Relaxed structures: Pnma SrRuO3(010) on Fm-3m Pt(100)

1 cell of SrRuO3(010) on 4 of Pt(100), with [001] along [011]; the film is strained by +0.6% and −0.1% in the plane and −0.3% along its normal. The learned potential PET-MAD placed the film on the substrate, for up to three pairs of terminations. DFT then relaxed up to 6 Å on each side of the interface, with the rest of the substrate held and the rest of the film rigid, and the same atoms of each slab alone.

The strained slab of Pnma SrRuO3(010) alone (18 O, 6 Ru and 6 Sr atoms), relaxed in r2SCAN+rVV10:
30
Lattice="5.5655 0 0 0 5.5655 0 0 0 23.04" pbc="T T F"
O 0.099 0.305 6.567
O 5.486 3.089 6.567
Ru 1.349 1.805 6.841
Ru 4.235 4.588 6.841
O 2.87 0.48 7
O 2.713 3.263 7
Sr 4.145 1.882 8.632
Sr 1.439 4.665 8.632
O 1.034 1.73 8.742
O 4.55 4.513 8.742
O 2.955 0.543 10.424
O 2.629 3.326 10.425
Ru 1.412 1.774 10.683
Ru 4.172 4.557 10.683
O 0.168 0.224 10.912
O 5.416 3.006 10.912
Sr 4.202 1.647 12.61
O 1.709 1.792 12.61
Sr 1.383 4.43 12.61
O 3.876 4.575 12.61
O 0.171 0.217 14.342
O 5.413 3 14.342
Ru 1.401 1.771 14.566
Ru 4.184 4.554 14.566
O 2.954 0.543 14.791
O 2.631 3.326 14.791
O 1.094 1.751 16.522
Sr 4.165 1.896 16.522
O 4.491 4.534 16.522
Sr 1.419 4.678 16.522

The interface (18 O, 24 Pt, 6 Ru and 6 Sr atoms), relaxed in r2SCAN+rVV10:
54
Lattice="5.5655 0 0 0 5.5655 0 0 0 35.84" pbc="T T F"
Pt 1.392 1.393 6.684
Pt 4.175 1.393 6.684
Pt 1.392 4.176 6.684
Pt 4.175 4.176 6.684
Pt 0 0 8.596
Pt 2.783 0 8.596
Pt 0 2.783 8.596
Pt 2.783 2.783 8.596
Pt 1.39 1.391 10.557
Pt 4.173 1.391 10.557
Pt 1.39 4.174 10.557
Pt 4.173 4.174 10.557
Pt 0.002 0 12.511
Pt 2.785 0 12.513
Pt 0.002 2.782 12.511
Pt 2.784 2.783 12.513
Pt 1.398 1.39 14.458
Pt 4.177 1.39 14.471
Pt 1.398 4.173 14.471
Pt 4.177 4.173 14.458
Pt 0.004 2.781 16.391
Pt 2.79 2.78 16.407
Pt 0.009 5.564 16.391
Pt 2.788 5.562 16.407
Sr 1.416 1.371 19.162
Sr 4.198 4.154 19.162
O 4.408 1.244 19.297
O 1.21 4.026 19.297
O 2.597 0.083 21.004
O 3.022 2.866 21.005
Ru 4.209 1.257 21.148
Ru 1.41 4.04 21.147
O 0.225 2.455 21.383
O 5.395 5.238 21.383
Sr 1.408 1.129 23.146
Sr 4.212 3.912 23.146
O 3.939 1.28 23.174
O 1.681 4.063 23.174
O 0.189 2.49 24.887
O 5.432 5.272 24.887
Ru 4.202 1.261 25.112
Ru 1.419 4.044 25.112
O 2.649 0.032 25.336
O 2.972 2.815 25.336
O 4.509 1.24 27.068
Sr 1.438 1.385 27.068
O 1.112 4.023 27.068
Sr 4.184 4.168 27.068
O 2.649 0.032 28.799
O 2.972 2.815 28.799
Ru 4.202 1.261 29.024
Ru 1.419 4.044 29.024
O 0.189 2.49 29.248
O 5.432 5.272 29.248

The strained slab of Pnma SrRuO3(010) alone (18 O, 6 Ru and 6 Sr atoms), relaxed in r2SCAN+rVV10:
30
Lattice="5.5655 0 0 0 5.5655 0 0 0 23.04" pbc="T T F"
O 4.397 1.231 6.481
O 1.228 4.014 6.481
Sr 1.369 1.376 6.688
Sr 4.255 4.159 6.688
O 2.637 0.038 8.279
O 2.987 2.82 8.28
Ru 4.2 1.256 8.448
Ru 1.424 4.039 8.448
O 0.214 2.461 8.638
O 5.41 5.244 8.638
O 3.948 1.272 10.445
O 1.677 4.056 10.445
Sr 1.405 1.128 10.458
Sr 4.22 3.911 10.458
O 0.191 2.484 12.161
O 5.433 5.267 12.161
Ru 4.204 1.255 12.386
Ru 1.421 4.038 12.386
O 2.651 0.027 12.61
O 2.974 2.809 12.61
O 4.511 1.235 14.342
Sr 1.439 1.38 14.342
O 1.113 4.018 14.342
Sr 4.185 4.162 14.342
O 2.651 0.027 16.073
O 2.974 2.809 16.073
Ru 4.204 1.255 16.297
Ru 1.421 4.038 16.297
O 0.191 2.484 16.522
O 5.433 5.267 16.522
